Relaxed crystal structures

MgCd3Se4 (P-43m), relaxed in HSEsol:
{"group": "P-43m", "cell": {"a": 6.029}, "sites": [["Mg", "1a", 0, 0, 0], ["Cd", "3c", 0, 0.5, 0.5], ["Se", "4e", 0.2455, 0.2455, 0.2455]]}

PbMg8Cd23Se32 (P-42m), relaxed in HSEsol:
{"group": "P-42m", "cell": {"a": 12.112, "c": 12.108}, "sites": [["Pb", "1a", 0, 0, 0], ["Mg", "4n", 0.25, 0.25, 0.5004], ["Mg", "4n", 0.2544, 0.2544, 0.0003], ["Cd", "1b", 0.5, 0.5, 0.5], ["Cd", "1c", 0, 0, 0.5], ["Cd", "1d", 0.5, 0.5, 0], ["Cd", "2e", 0.5, 0, 0], ["Cd", "2f", 0.5, 0, 0.5], ["Cd", "8o", 0.0002, 0.254, 0.7464], ["Cd", "8o", 0.2501, 0.4995, 0.7495], ["Se", "4n", 0.1271, 0.1271, 0.623], ["Se", "4n", 0.1386, 0.1386, 0.1336], ["Se", "4n", 0.3728, 0.3728, 0.6225], ["Se", "4n", 0.375, 0.375, 0.1246], ["Se", "8o", 0.1273, 0.3728, 0.8772], ["Se", "8o", 0.1284, 0.3746, 0.3792]]}

Mg8Cd23GeSe32 (P-42m), relaxed in HSEsol:
{"group": "P-42m", "cell": {"a": 12.074, "c": 12.064}, "sites": [["Mg", "4n", 0.2484, 0.2484, 0.0004], ["Mg", "4n", 0.25, 0.25, 0.5002], ["Cd", "1a", 0, 0, 0], ["Cd", "1b", 0.5, 0.5, 0.5], ["Cd", "1c", 0, 0, 0.5], ["Cd", "2e", 0.5, 0, 0], ["Cd", "2f", 0.5, 0, 0.5], ["Cd", "8o", 0.0002, 0.25, 0.7498], ["Cd", "8o", 0.2486, 0.4999, 0.7489], ["Ge", "1d", 0.5, 0.5, 0], ["Se", "4n", 0.1263, 0.1263, 0.1235], ["Se", "4n", 0.1272, 0.1272, 0.6227], ["Se", "4n", 0.3697, 0.3697, 0.1257], ["Se", "4n", 0.3729, 0.3729, 0.623], ["Se", "8o", 0.1266, 0.3725, 0.3778], ["Se", "8o", 0.1272, 0.3728, 0.8773]]}

Mg8Cd23SiSe32 (P-42m), relaxed in HSEsol:
{"group": "P-42m", "cell": {"a": 12.069, "c": 12.055}, "sites": [["Mg", "4n", 0.249, 0.249, 0.0009], ["Mg", "4n", 0.2501, 0.2501, 0.5001], ["Cd", "1a", 0, 0, 0], ["Cd", "1b", 0.5, 0.5, 0.5], ["Cd", "1c", 0, 0, 0.5], ["Cd", "2e", 0.5, 0, 0], ["Cd", "2f", 0.5, 0, 0.5], ["Cd", "8o", 0.0002, 0.2501, 0.7499], ["Cd", "8o", 0.2493, 0.4998, 0.2503], ["Si", "1d", 0.5, 0.5, 0], ["Se", "4n", 0.1266, 0.1266, 0.1234], ["Se", "4n", 0.1272, 0.1272, 0.6228], ["Se", "4n", 0.3722, 0.3722, 0.1232], ["Se", "4n", 0.3729, 0.3729, 0.6231], ["Se", "8o", 0.1269, 0.3726, 0.3775], ["Se", "8o", 0.1274, 0.3728, 0.8774]]}

BaMg8Cd23Se32 (P-42m), relaxed in HSEsol:
{"group": "P-42m", "cell": {"a": 12.14, "c": 12.111}, "sites": [["Ba", "1a", 0, 0, 0], ["Mg", "4n", 0.2499, 0.2499, 0.499], ["Mg", "4n", 0.2571, 0.2571, 0.9991], ["Cd", "1b", 0.5, 0.5, 0.5], ["Cd", "1c", 0, 0, 0.5], ["Cd", "1d", 0.5, 0.5, 0], ["Cd", "2e", 0.5, 0, 0], ["Cd", "2f", 0.5, 0, 0.5], ["Cd", "8o", 0.0006, 0.2559, 0.7448], ["Cd", "8o", 0.25, 0.4994, 0.2508], ["Se", "4n", 0.1269, 0.1269, 0.3762], ["Se", "4n", 0.1467, 0.1467, 0.8598], ["Se", "4n", 0.3727, 0.3727, 0.3777], ["Se", "4n", 0.3765, 0.3765, 0.8745], ["Se", "8o", 0.1274, 0.3726, 0.1229], ["Se", "8o", 0.1289, 0.3756, 0.6193]]}

SrMg8Cd23Se32 (P-42m), relaxed in HSEsol:
{"group": "P-42m", "cell": {"a": 12.122, "c": 12.093}, "sites": [["Sr", "1a", 0, 0, 0], ["Mg", "4n", 0.2497, 0.2497, 0.4991], ["Mg", "4n", 0.2553, 0.2553, 0.9994], ["Cd", "1b", 0.5, 0.5, 0.5], ["Cd", "1c", 0, 0, 0.5], ["Cd", "1d", 0.5, 0.5, 0], ["Cd", "2e", 0.5, 0, 0], ["Cd", "2f", 0.5, 0, 0.5], ["Cd", "8o", 0.0006, 0.2543, 0.7464], ["Cd", "8o", 0.2499, 0.4995, 0.2508], ["Se", "4n", 0.1269, 0.1269, 0.3762], ["Se", "4n", 0.1408, 0.1408, 0.8658], ["Se", "4n", 0.3727, 0.3727, 0.3776], ["Se", "4n", 0.3756, 0.3756, 0.875], ["Se", "8o", 0.1274, 0.3728, 0.1229], ["Se", "8o", 0.1285, 0.3747, 0.6202]]}

Mg8Cd23ZnSe32 (P-42m), relaxed in HSEsol:
{"group": "P-42m", "cell": {"a": 12.042, "c": 12.037}, "sites": [["Mg", "4n", 0.2502, 0.2502, 0.4995], ["Mg", "4n", 0.2526, 0.2526, 0.0003], ["Cd", "1a", 0, 0, 0], ["Cd", "1b", 0.5, 0.5, 0.5], ["Cd", "1c", 0, 0, 0.5], ["Cd", "2e", 0.5, 0, 0], ["Cd", "2f", 0.5, 0, 0.5], ["Cd", "8o", 0.0002, 0.2501, 0.2498], ["Cd", "8o", 0.2527, 0.4998, 0.2473], ["Zn", "1d", 0.5, 0.5, 0], ["Se", "4n", 0.1274, 0.1274, 0.6227], ["Se", "4n", 0.1284, 0.1284, 0.1219], ["Se", "4n", 0.3728, 0.3728, 0.6229], ["Se", "4n", 0.3802, 0.3802, 0.1155], ["Se", "8o", 0.1274, 0.3727, 0.8775], ["Se", "8o", 0.1285, 0.3736, 0.3759]]}

Mg8Cd23SnSe32 (P-42m), relaxed in HSEsol:
{"group": "P-42m", "cell": {"a": 12.1, "c": 12.085}, "sites": [["Mg", "4n", 0.2461, 0.2461, 0.0003], ["Mg", "4n", 0.2498, 0.2498, 0.5004], ["Cd", "1a", 0, 0, 0], ["Cd", "1b", 0.5, 0.5, 0.5], ["Cd", "1c", 0, 0, 0.5], ["Cd", "2e", 0.5, 0, 0], ["Cd", "2f", 0.5, 0, 0.5], ["Cd", "8o", 0.0003, 0.25, 0.7496], ["Cd", "8o", 0.2465, 0.4996, 0.7469], ["Sn", "1d", 0.5, 0.5, 0], ["Se", "4n", 0.1252, 0.1252, 0.1243], ["Se", "4n", 0.1271, 0.1271, 0.6227], ["Se", "4n", 0.3628, 0.3628, 0.1322], ["Se", "4n", 0.3728, 0.3728, 0.623], ["Se", "8o", 0.1256, 0.3718, 0.3789], ["Se", "8o", 0.1271, 0.3727, 0.8772]]}

Mg8HgCd23Se32 (P-42m), relaxed in HSEsol:
{"group": "P-42m", "cell": {"a": 12.071, "c": 12.076}, "sites": [["Mg", "4n", 0.25, 0.25, 0.0003], ["Mg", "4n", 0.2501, 0.2501, 0.5], ["Hg", "1a", 0, 0, 0], ["Cd", "1b", 0.5, 0.5, 0.5], ["Cd", "1c", 0, 0, 0.5], ["Cd", "1d", 0.5, 0.5, 0], ["Cd", "2e", 0.5, 0, 0], ["Cd", "2f", 0.5, 0, 0.5], ["Cd", "8o", 0.0003, 0.2501, 0.2503], ["Cd", "8o", 0.25, 0.4999, 0.2499], ["Se", "4n", 0.1273, 0.1273, 0.3773], ["Se", "4n", 0.1277, 0.1277, 0.8763], ["Se", "4n", 0.3729, 0.3729, 0.3771], ["Se", "4n", 0.3728, 0.3728, 0.8773], ["Se", "8o", 0.1271, 0.3729, 0.1229], ["Se", "8o", 0.1272, 0.3729, 0.6227]]}
